Relaxed structures from a DFT study of a regular In-O bond near the interface of amorphous Al2O3 on amorphous InGaZnO4

They can include metastable forms and reference structures, such as a clean host or a free molecule. Learned potentials proposed many of the starting structures, and made any amorphous part.

A reaction's end (Al52Ga20H2In20O159Zn20), relaxed in HSE06:
273
Lattice="11 0 0 0 11 0 0 0 25.6374" pbc="T T T"
O 7.586 9.468 0.227
O 0.269 9.915 0.238
Ga 8.303 3.754 0.308
In 2.589 3.957 0.488
O 5.703 7.195 0.631
Zn 6.913 0.229 0.653
Zn 3.555 0.547 0.674
Ga 5.694 5.314 1.07
O 8.99 5.327 1.072
In 10.962 6.138 1.147
In 3.585 7.522 1.063
O 1.399 7.714 1.112
In 9.416 9.08 1.058
O 5.856 3.229 1.173
O 3.842 5.402 1.284
O 3.071 2.217 1.627
O 9.08 2.683 1.616
Zn 10.987 2.891 1.622
O 3.35 9.802 1.572
O 0.392 0.964 1.735
Zn 1.474 9.645 1.823
O 0.925 4.474 2.178
O 5.804 0.287 2.308
O 9.671 7.528 2.515
O 8.817 10.558 2.503
Ga 5.818 2.104 2.562
O 6.391 5.572 2.855
Zn 8.45 5.798 2.925
Ga 10.382 0.292 3.099
O 4.316 7.701 3.07
Ga 2.86 2.022 3.425
Zn 8.852 2.849 3.525
O 0.42 9.72 3.483
In 4.29 9.88 3.45
O 1.089 6.712 3.695
O 7.167 2.035 3.814
O 4.613 2.666 3.874
Ga 10.765 7.965 3.945
Zn 5.009 4.679 3.98
Ga 1.364 4.868 3.958
O 2.915 0.344 4.1
In 7.407 10.905 4.157
O 9.296 4.545 4.256
Zn 2.904 7.118 4.27
In 6.04 7.344 4.289
O 1.653 2.999 4.355
O 6.038 9.4 4.407
O 10.112 1.446 4.504
O 3.221 5.178 4.56
O 7.915 6.934 5.01
Zn 1.63 10.178 5.014
O 3.001 8.839 5.118
Ga 5.71 2.394 5.503
O 6.176 4.197 5.522
O 8.76 10.065 5.538
Zn 0.118 2.933 5.657
O 10.669 8.112 5.733
O 0.85 4.885 5.865
In 8.225 5.034 5.934
O 6.604 0.883 5.957
O 5.075 6.837 6.119
In 2.783 4.022 6.351
In 9.776 0.505 6.548
O 4.123 2.307 6.557
In 8.706 8.243 6.634
Zn 0.293 6.521 6.698
O 0.846 10.736 6.713
In 3.907 8.309 6.926
Zn 2.726 0.923 7.111
O 9.739 2.55 7.064
O 1.482 2.518 7.169
O 9.4 6.286 7.325
O 4.165 10.403 7.302
Zn 5.629 5.403 7.394
O 1.797 7.657 7.558
In 6.368 10.828 7.691
O 7.427 4.454 7.779
O 7.039 8.818 7.823
Ga 0.839 9.249 7.841
O 3.984 4.488 7.981
O 8.435 0.382 8.231
In 8.089 2.584 8.483
Ga 4.4 2.711 8.516
O 10.138 8.908 8.465
O 6.071 1.892 8.594
In 0.267 2.985 8.806
Zn 8.545 5.582 8.977
O 4.204 8.338 9.035
O 3.295 1.188 9.117
Ga 3.865 10.239 9.19
O 5.947 6.121 9.297
O 1.963 9.762 9.287
Zn 2.295 7.533 9.524
O 9.508 3.909 9.556
O 10.857 1.133 9.7
In 6.293 8.167 9.664
O 5.66 10.432 9.826
O 1.706 3.836 10.008
Zn 1.566 0.441 10.143
Ga 10.108 7.867 10.054
In 9.228 10.925 10.124
O 8.386 7.112 10.228
O 0.547 6.782 10.262
O 4.574 3.411 10.35
Ga 4.753 5.277 10.397
Zn 6.101 1.362 10.534
O 8.041 1.762 10.529
O 3.249 6.393 10.764
Ga 2.917 2.962 11.144
O 10.28 9.333 11.161
In 9.22 3.093 11.549
In 1.264 5.29 11.582
O 2.203 1.363 11.69
O 3.344 9.344 11.861
O 5.462 5.934 12.049
Zn 7.561 6.333 11.973
Ga 4.209 7.512 11.989
O 5.862 8.489 11.953
O 8.37 10.464 12.056
O 5.275 1.217 12.251
O 10.986 3.664 12.263
Zn 4.959 10.335 12.337
O 8.13 4.583 12.436
O 2.889 4.19 12.493
H 7.662 10.922 12.52
H 9.631 0.462 12.56
O 10.183 1.21 12.879
Ga 9.689 9.056 12.933
Ga 1.086 1.279 13.11
O 8.292 7.785 13.198
Ga 2.242 9.089 13.346
Zn 4.359 4.896 13.446
O 3.256 7.329 13.52
O 0.504 8.311 13.457
O 0.629 5.597 13.618
Ga 5.928 2.033 13.726
O 7.78 2.154 13.844
Ga 6.678 8.465 13.754
O 5.887 3.835 14.021
O 1.554 10.754 13.96
Al 0.068 3.999 14.052
Al 7.763 4.042 14.076
O 6.232 10.212 14.081
O 1.019 2.542 14.364
O 9.533 10.015 14.535
Al 0.64 6.978 14.617
In 9.273 1.123 14.947
O 9.46 3.789 14.852
O 7.484 5.564 15.057
O 3.1 9.211 15.118
O 5.763 7.615 15.221
Al 3.633 7.497 15.332
O 5.302 1.461 15.409
O 4.141 5.699 15.362
O 10.197 7.205 15.583
O 1.963 6.764 15.734
Al 1.958 10.418 15.709
Al 6.163 10.937 15.691
Al 5.846 5.705 15.833
O 3.08 3.416 15.866
Al 9.857 8.962 15.913
Al 1.426 2.537 16.12
O 0.669 4.272 16.116
Al 2.451 5.062 16.107
Al 8.633 6.502 16.075
O 7.797 0.303 16.274
O 2.241 1.002 16.335
O 8.218 8.281 16.337
O 0.443 9.657 16.401
O 10.548 1.891 16.501
Al 4.601 2.777 16.453
Al 9.865 3.611 16.683
O 5.76 4.117 16.797
O 5.521 9.749 16.806
Al 6.545 8.245 16.925
O 8.091 2.799 17.246
O 8.945 5.147 17.207
O 3.954 7.653 17.3
O 6.7 6.417 17.353
Al 7.307 4.316 17.624
O 2.713 10.15 17.691
Al 7.886 1.157 17.821
O 2.518 5.22 17.876
Al 4.18 9.298 17.851
O 4.288 1.944 17.96
O 1.543 2.592 18.084
Al 0.954 9.577 18.118
Al 2.625 1.05 18.169
Al 2.735 6.88 18.355
O 10.327 3.526 18.519
O 1.379 7.945 18.586
O 6.471 0.539 18.673
Al 10.89 1.802 18.664
Al 1.157 4.316 18.665
O 6.752 8.51 18.712
O 10.221 9.105 18.676
O 0.878 0.221 18.845
O 9.325 0.826 18.778
O 0.123 5.753 18.933
Al 7.213 6.797 19.145
Al 9.462 5.055 19.237
O 7.472 4.74 19.333
O 8.945 6.834 19.344
Al 10.698 7.446 19.316
Al 5.104 1.507 19.498
O 4.549 9.343 19.634
Al 9.48 10.324 19.695
Al 6.375 9.969 19.805
O 3.334 0.87 19.903
O 3.473 6.741 19.961
O 5.96 6.391 20.343
O 1.89 4.251 20.362
O 0.458 1.931 20.462
O 5.988 2.802 20.465
O 7.984 10.193 20.523
Al 0.971 0.214 20.739
Al 4.854 7.764 20.744
Al 6.161 4.627 20.788
O 5.561 0.351 20.901
O 2.045 9.759 20.861
O 9.771 4.708 20.963
O 0.101 7.474 21.042
Al 3.744 10.448 20.964
Al 2.96 5.482 21.073
O 10.428 10.422 21.126
Al 1.313 3.007 21.49
O 6.209 8.783 21.453
O 4.387 4.577 21.643
Al 6.602 1.662 21.822
Al 0.066 5.778 21.83
Al 1.656 8.179 21.787
O 3.623 8.279 22.001
Al 7.593 9.622 22.144
O 1.84 6.295 22.165
O 8.262 2.349 22.254
O 7.188 4.861 22.306
Al 8.867 4.201 22.403
O 1.006 0.487 22.55
O 2.703 2.463 22.511
O 0.459 3.992 22.645
O 3.86 10.935 22.767
Al 4.156 3.37 22.918
Al 10.609 10.258 22.895
O 6.997 0.111 23.012
O 9.059 9.081 22.997
O 5.614 2.393 23.131
O 9.794 5.937 23.106
Al 2.473 0.864 23.32
O 0.767 8.872 23.285
O 5.041 6.471 23.58
Al 4.156 7.935 23.628
Al 6.581 5.769 23.71
Al 5.353 10.85 23.726
Al 9.289 7.466 23.763
Al 8.701 1.728 23.87
O 9.992 0.537 24.192
O 9.316 3.543 24.2
O 7.589 7.169 24.187
O 5.377 9.144 24.24
Al 0.101 3.934 24.332
O 4.072 3.487 24.681
O 2.84 8.06 24.758
O 2.143 0.54 24.975
Al 5.721 2.653 25.023
Al 1.05 8.403 25.014
O 6.695 4.62 25.099
O 5.197 0.82 25.216
O 7.506 1.963 25.178
O 1.008 5.131 25.22
O 10.274 7.669 25.228
Al 6.566 8.226 25.186
O 0.571 2.572 25.336
Al 0.437 0.747 25.505
